Relaxed structures from a DFT study of the reaction Ti* + NbF5(g) → [1 Nb in Ti's place, with 1 F adsorbed]* + TiF4(g) at a top Ti atom (originally bonded to 5 O) on bare rutile TiO2(110)

They can include metastable forms and reference structures, such as a clean host or a free molecule. Learned potentials proposed many of the starting structures, and made any amorphous part.

A slab (FH12NbO78Ti35), relaxed in r2SCAN+rVV10 with the first 54 atoms held:
127
Lattice="10.9719 0 0 3.3121 10.4601 0 0 0 30" pbc="T T F"
H 0.693 0.504 6
H 3.074 2.247 6
H 5.455 3.991 6
H 7.835 5.734 6
H 10.216 7.477 6
H 12.597 9.221 6
H 6.201 1.511 6.433
O 2.484 1.582 6.391
O 4.865 3.325 6.391
H 8.581 3.255 6.433
H 10.962 4.998 6.433
O 7.245 5.068 6.391
H 2.371 6.741 6.433
O 9.626 6.812 6.391
H 4.751 8.485 6.433
O 12.007 8.555 6.391
H 7.132 10.228 6.433
O 3.415 10.299 6.391
O 6.676 0.872 7.001
O 9.057 2.615 7.001
O 11.438 4.358 7.001
O 2.846 6.102 7.001
O 5.227 7.845 7.001
O 7.608 9.588 7.001
Ti 0 0 8.27
Ti 5.486 0 8.27
O 9.032 0.152 8.27
O 4.321 1.591 8.27
Ti 2.381 1.743 8.27
Ti 7.867 1.743 8.27
O 11.413 1.895 8.27
O 6.701 3.335 8.27
Ti 4.761 3.487 8.27
Ti 10.247 3.487 8.27
O 2.821 3.639 8.27
O 9.082 5.078 8.27
Ti 1.656 5.23 8.27
Ti 7.142 5.23 8.27
O 5.202 5.382 8.27
O 11.463 6.821 8.27
Ti 4.037 6.973 8.27
Ti 9.523 6.973 8.27
O 7.583 7.125 8.27
O 2.871 8.565 8.27
Ti 6.417 8.717 8.27
Ti 11.903 8.717 8.27
O 9.963 8.869 8.27
O 5.252 10.308 8.27
O 6.676 0.872 9.538
O 9.057 2.615 9.538
O 11.438 4.358 9.538
O 2.846 6.102 9.538
O 5.227 7.845 9.538
O 7.608 9.588 9.538
O 0.042 0.004 10.305
O 2.406 1.726 10.328
O 4.76 3.459 10.306
O 7.165 5.221 10.293
O 9.542 6.962 10.303
O 11.92 8.702 10.293
Ti 5.988 4.271 11.409
Ti 13.182 9.54 11.408
O 8.648 0.693 11.546
O 7.124 2.768 11.545
O 4.812 5.92 11.546
Ti 8.393 6.026 11.459
O 7.194 7.665 11.547
Ti 10.783 7.777 11.458
O 3.294 7.999 11.545
O 9.577 9.409 11.547
Ti 1.298 0.837 11.553
O 4.747 1.023 11.575
O 11.017 2.438 11.559
Ti 3.588 2.515 11.552
O 2.435 4.188 11.56
O 9.5 4.517 11.552
O 11.881 6.26 11.552
O 5.676 9.738 11.576
Ti 6.724 0.815 11.675
Ti 9.102 2.557 11.672
Ti 11.49 4.299 11.673
Ti 2.899 6.05 11.673
Ti 5.278 7.79 11.675
Ti 7.66 9.528 11.679
O 4.815 3.48 12.832
O 7.16 5.224 12.835
O 9.536 6.969 12.845
O 11.916 8.707 12.836
O 3.316 10.417 12.831
O 2.387 1.748 12.892
O 6.712 0.85 13.523
O 9.064 2.613 13.522
O 11.447 4.357 13.513
O 2.856 6.102 13.522
O 5.249 7.813 13.523
O 7.643 9.552 13.526
Ti 4.866 3.444 14.607
Ti 7.157 5.234 14.614
Ti 9.52 6.989 14.629
Ti 11.906 8.712 14.615
Ti 3.333 10.357 14.606
O 4.332 1.624 14.917
O 11.367 1.803 14.888
O 6.728 3.368 14.944
O 2.935 3.662 14.888
O 2.844 8.557 14.943
O 5.23 10.317 14.918
O 9.083 0.08 14.959
Ti 7.908 1.704 15.004
Nb 2.315 1.845 15.035
Ti 10.211 3.522 14.989
O 9.076 5.124 14.975
O 5.267 5.32 14.958
Ti 12.616 5.283 14.989
O 11.432 6.849 14.976
Ti 4.073 6.932 15.005
O 7.629 7.077 14.967
Ti 6.438 8.7 15
O 10.008 8.818 14.967
Ti 8.819 10.444 15
O 11.508 4.274 16.035
O 6.692 0.866 16.065
O 9.082 2.602 16.068
O 2.863 6.083 16.068
O 5.239 7.837 16.065
O 7.611 9.596 16.062
F 2.361 1.784 16.889

A slab (FH12NbO78Ti35), relaxed in r2SCAN+rVV10 with the first 54 atoms held:
127
Lattice="10.9719 0 0 3.3121 10.4601 0 0 0 30" pbc="T T F"
H 0.693 0.504 6
H 3.074 2.247 6
H 5.455 3.991 6
H 7.835 5.734 6
H 10.216 7.477 6
H 12.597 9.221 6
H 6.201 1.511 6.433
O 2.484 1.582 6.391
O 4.865 3.325 6.391
H 8.581 3.255 6.433
H 10.962 4.998 6.433
O 7.245 5.068 6.391
H 2.371 6.741 6.433
O 9.626 6.812 6.391
H 4.751 8.485 6.433
O 12.007 8.555 6.391
H 7.132 10.228 6.433
O 3.415 10.299 6.391
O 6.676 0.872 7.001
O 9.057 2.615 7.001
O 11.438 4.358 7.001
O 2.846 6.102 7.001
O 5.227 7.845 7.001
O 7.608 9.588 7.001
Ti 0 0 8.27
Ti 5.486 0 8.27
O 9.032 0.152 8.27
O 4.321 1.591 8.27
Ti 2.381 1.743 8.27
Ti 7.867 1.743 8.27
O 11.413 1.895 8.27
O 6.701 3.335 8.27
Ti 4.761 3.487 8.27
Ti 10.247 3.487 8.27
O 2.821 3.639 8.27
O 9.082 5.078 8.27
Ti 1.656 5.23 8.27
Ti 7.142 5.23 8.27
O 5.202 5.382 8.27
O 11.463 6.821 8.27
Ti 4.037 6.973 8.27
Ti 9.523 6.973 8.27
O 7.583 7.125 8.27
O 2.871 8.565 8.27
Ti 6.417 8.717 8.27
Ti 11.903 8.717 8.27
O 9.963 8.869 8.27
O 5.252 10.308 8.27
O 6.676 0.872 9.538
O 9.057 2.615 9.538
O 11.438 4.358 9.538
O 2.846 6.102 9.538
O 5.227 7.845 9.538
O 7.608 9.588 9.538
O 0.024 0.025 10.3
O 2.395 1.741 10.339
O 4.746 3.483 10.301
O 7.156 5.238 10.291
O 9.529 6.981 10.305
O 11.907 8.717 10.291
Ti 5.89 4.398 11.408
Ti 13.093 9.673 11.407
O 7.125 2.777 11.521
O 9.482 4.523 11.52
Ti 8.293 6.161 11.466
O 11.88 6.28 11.52
Ti 10.687 7.914 11.466
O 3.285 8.001 11.52
O 8.632 0.705 11.566
Ti 1.203 0.974 11.576
O 4.733 1.029 11.561
O 10.994 2.445 11.562
Ti 3.487 2.648 11.573
Ti 9.027 2.669 11.632
O 2.434 4.211 11.562
Ti 11.405 4.415 11.648
O 4.805 5.937 11.566
Ti 2.816 6.156 11.632
O 7.179 7.679 11.565
O 9.566 9.427 11.565
O 5.674 9.753 11.561
Ti 6.648 0.924 11.677
Ti 5.199 7.896 11.676
Ti 7.579 9.64 11.679
O 4.861 3.438 12.807
O 7.171 5.227 12.837
O 9.535 6.97 12.847
O 11.91 8.698 12.838
O 3.342 10.36 12.807
O 2.342 1.81 12.911
O 6.656 0.922 13.535
O 9.037 2.661 13.523
O 11.39 4.434 13.462
O 2.818 6.142 13.522
O 5.195 7.886 13.535
O 7.601 9.608 13.542
Ti 4.91 3.376 14.594
Ti 7.155 5.259 14.624
Ti 9.501 7.015 14.64
Ti 11.884 8.722 14.624
Ti 3.384 10.293 14.594
O 11.233 1.747 14.745
O 3.029 3.774 14.744
O 9.059 0.076 14.932
Ti 10.162 3.484 14.911
Ti 1.696 5.319 14.911
O 5.278 5.341 14.932
Ti 5.436 0.05 15.008
O 4.24 1.677 14.985
Ti 7.903 1.68 15.01
O 6.759 3.397 14.974
O 9.104 5.136 15.025
O 11.411 6.826 15.025
Ti 4.098 6.928 15.01
O 7.614 7.106 14.955
O 2.806 8.537 14.973
Ti 6.397 8.788 15.008
O 9.984 8.842 14.954
O 5.206 10.419 14.986
Nb 2.119 2.114 15.092
O 11.82 3.849 15.82
O 6.667 0.886 16.069
O 9.093 2.605 16.059
O 2.856 6.072 16.059
O 5.227 7.866 16.069
O 7.597 9.615 16.083
F 2.329 1.826 16.902

A slab (FH12NbO78Ti35), relaxed in r2SCAN+rVV10 with the first 54 atoms held:
127
Lattice="10.9719 0 0 3.3121 10.4601 0 0 0 30" pbc="T T F"
H 0.693 0.504 6
H 3.074 2.247 6
H 5.455 3.991 6
H 7.835 5.734 6
H 10.216 7.477 6
H 12.597 9.221 6
H 6.201 1.511 6.433
O 2.484 1.582 6.391
O 4.865 3.325 6.391
H 8.581 3.255 6.433
H 10.962 4.998 6.433
O 7.245 5.068 6.391
H 2.371 6.741 6.433
O 9.626 6.812 6.391
H 4.751 8.485 6.433
O 12.007 8.555 6.391
H 7.132 10.228 6.433
O 3.415 10.299 6.391
O 6.676 0.872 7.001
O 9.057 2.615 7.001
O 11.438 4.358 7.001
O 2.846 6.102 7.001
O 5.227 7.845 7.001
O 7.608 9.588 7.001
Ti 0 0 8.27
Ti 5.486 0 8.27
O 9.032 0.152 8.27
O 4.321 1.591 8.27
Ti 2.381 1.743 8.27
Ti 7.867 1.743 8.27
O 11.413 1.895 8.27
O 6.701 3.335 8.27
Ti 4.761 3.487 8.27
Ti 10.247 3.487 8.27
O 2.821 3.639 8.27
O 9.082 5.078 8.27
Ti 1.656 5.23 8.27
Ti 7.142 5.23 8.27
O 5.202 5.382 8.27
O 11.463 6.821 8.27
Ti 4.037 6.973 8.27
Ti 9.523 6.973 8.27
O 7.583 7.125 8.27
O 2.871 8.565 8.27
Ti 6.417 8.717 8.27
Ti 11.903 8.717 8.27
O 9.963 8.869 8.27
O 5.252 10.308 8.27
O 6.676 0.872 9.538
O 9.057 2.615 9.538
O 11.438 4.358 9.538
O 2.846 6.102 9.538
O 5.227 7.845 9.538
O 7.608 9.588 9.538
O 2.402 1.732 10.3
O 4.779 3.468 10.292
O 7.161 5.221 10.295
O 9.541 6.965 10.306
O 11.922 8.708 10.295
O 3.34 10.45 10.292
Ti 5.919 4.33 11.412
Ti 13.15 9.618 11.412
O 8.644 0.707 11.543
O 11.003 2.443 11.54
O 2.434 4.203 11.541
O 4.801 5.927 11.543
Ti 8.333 6.097 11.466
Ti 10.725 7.866 11.466
Ti 1.275 0.921 11.579
O 4.758 1.023 11.571
Ti 3.511 2.565 11.581
Ti 9.073 2.604 11.581
O 7.13 2.772 11.564
O 9.494 4.513 11.553
Ti 2.849 6.096 11.581
O 11.888 6.266 11.553
O 7.193 7.667 11.557
O 3.29 7.995 11.563
O 9.576 9.412 11.557
O 5.673 9.727 11.571
Ti 6.68 0.879 11.685
Ti 11.444 4.358 11.697
Ti 5.236 7.839 11.685
Ti 7.611 9.589 11.684
O 2.395 1.738 12.813
O 4.784 3.498 12.83
O 7.159 5.231 12.842
O 9.544 6.959 12.845
O 11.911 8.711 12.842
O 14.28 10.452 12.829
O 6.705 0.859 13.543
O 9.094 2.613 13.53
O 11.453 4.348 13.52
O 2.848 6.075 13.53
O 5.242 7.82 13.543
O 7.628 9.572 13.539
Ti 4.776 3.498 14.618
Ti 7.153 5.224 14.624
Ti 9.561 6.935 14.636
Ti 11.918 8.714 14.624
Ti 14.282 10.459 14.618
O 6.695 3.369 14.946
Ti 10.151 3.392 14.877
Ti 1.787 5.302 14.878
O 2.853 8.59 14.946
O 9.057 0.095 14.956
O 4.404 1.663 14.98
Ti 7.833 1.713 15.02
O 11.399 1.84 14.995
O 2.89 3.644 14.994
O 9.09 5.095 14.961
O 5.261 5.349 14.957
O 11.456 6.828 14.962
Ti 4.088 7.005 15.02
O 7.647 7.075 14.978
Ti 6.455 8.687 15.011
O 10.004 8.801 14.978
O 5.17 10.259 14.979
Ti 8.827 10.424 15.01
Nb 2.428 1.692 15.432
F 11.468 4.33 16.049
O 6.701 0.835 16.097
O 9.059 2.621 16.057
O 2.852 6.109 16.058
O 5.266 7.819 16.097
O 7.587 9.629 16.076
O 2.413 1.713 17.122
